Relaxed structures: Y2VN2O2

In Y2VN2O2 at 2.5 GPa, every N atom was replaced by P or As. Each began in the structure of Y2VN2O2, and the atoms and the lattice relaxed at 2.5 GPa within its symmetry.

Y2VN2O2 (P-6m2), at 2.5 GPa, spin-polarized, relaxed in r2SCAN:
{"group": "P-6m2", "cell": {"a": 3.301, "c": 9.5}, "sites": [["N", "1a", 0, 0, 0], ["N", "1f", "2/3", "1/3", 0.5], ["O", "2g", 0, 0, 0.2868], ["V", "1b", 0, 0, 0.5], ["Y", "2h", "1/3", "2/3", 0.1618]]}

Y2VP2O2 (P-6m2), at 2.5 GPa, relaxed in PBE:
{"group": "P-6m2", "cell": {"a": 3.808, "c": 9.595}, "sites": [["O", "2g", 0, 0, 0.2945], ["P", "1a", 0, 0, 0], ["P", "1f", "2/3", "1/3", 0.5], ["V", "1b", 0, 0, 0.5], ["Y", "2h", "1/3", "2/3", 0.1966]]}

Y2VP2O2 (P-6m2), at 2.5 GPa, relaxed in r2SCAN:
{"group": "P-6m2", "cell": {"a": 3.799, "c": 9.556}, "sites": [["O", "2g", 0, 0, 0.296], ["P", "1a", 0, 0, 0], ["P", "1f", "2/3", "1/3", 0.5], ["V", "1b", 0, 0, 0.5], ["Y", "2h", "1/3", "2/3", 0.1972]]}

Y2VAs2O2 (P-6m2), at 2.5 GPa, spin-polarized, relaxed in PBE:
{"group": "P-6m2", "cell": {"a": 4.129, "c": 8.247}, "sites": [["As", "1a", 0, 0, 0], ["As", "1f", "2/3", "1/3", 0.5], ["O", "2g", 0, 0, 0.256], ["V", "1b", 0, 0, 0.5], ["Y", "2h", "1/3", "2/3", 0.2337]]}

Y2VAs2O2 (P-6m2), at 2.5 GPa, spin-polarized, relaxed in r2SCAN (doubtful):
{"group": "P-6m2", "cell": {"a": 4.112, "c": 8.312}, "sites": [["As", "1a", 0, 0, 0], ["As", "1f", "2/3", "1/3", 0.5], ["O", "2g", 0, 0, 0.2525], ["V", "1b", 0, 0, 0.5], ["Y", "2h", "1/3", "2/3", 0.2289]]}
